Relaxed point defects in ThPdS3 (Pnma)

Each is one defect in a periodic cell, named by the atoms that it adds and removes. Nearby atoms may have rearranged, and its site needn't be the most stable one. Unless it was free, the lattice is the bulk crystal's, which may come from another functional.

One S vacancy (Pd12S35Th12), relaxed in r2SCAN+rVV10:
59
Lattice="-8.0936 0 6.0817 0 8.3896 6.0817 -24.2807 0 0" pbc="T T T"
Pd -4.02 0.011 0.022
S -24.791 2.113 2.147
S -16.716 2.15 2.143
S -8.584 2.092 2.083
Pd -16.13 0.03 3.02
Pd -24.221 0.05 3.148
Pd -24.297 4.219 3.084
Th -11.125 2.026 3.324
Th -3.057 2.118 3.434
Th -19.204 2.081 3.545
S -13.375 3.694 4.047
S -13.363 0.425 4.142
S -5.298 0.465 4.142
S -21.524 3.604 4.058
S -5.279 3.772 4.164
S -17.374 0.451 4.999
S -9.32 0.456 5.037
S -9.36 3.744 4.96
S -25.55 3.775 5.038
S -17.387 3.795 5.013
S -11.678 6.343 4.988
S -25.532 0.472 5.066
S -19.713 6.341 5.116
S -3.53 6.29 5.172
Pd -20.381 0.115 5.704
Th -15.148 2.105 5.723
Th -7.088 2.119 5.74
Th -23.316 2.129 5.792
Pd -20.311 4.23 6.001
Pd -12.15 4.206 6
Pd -28.33 0.041 6.1
Pd -28.332 4.201 6.151
Th -9.163 6.306 6.416
Th -25.303 6.315 6.482
Th -17.181 6.328 6.486
S -20.688 2.097 6.832
S -12.629 2.126 7.022
S -28.858 2.107 7.112
S -23.048 4.655 7.143
S -14.869 7.985 7.118
S -14.928 4.669 7.154
S -6.913 4.667 7.171
S -6.865 7.938 7.175
S -23.02 7.973 7.272
S -19.006 4.603 7.95
S -10.92 4.633 7.989
S -10.908 7.919 8.025
S -27.09 4.641 8.108
S -27.085 7.955 8.089
S -19.064 7.971 8.107
Th -21.209 6.196 8.699
Th -13.101 6.311 8.745
Th -29.345 6.286 8.758
Pd -16.186 4.205 9.101
Pd -24.239 4.264 9.147
Pd -8.093 8.388 9.144
S -15.666 6.302 10.04
S -7.552 6.304 10.127
S -23.652 6.358 10.157
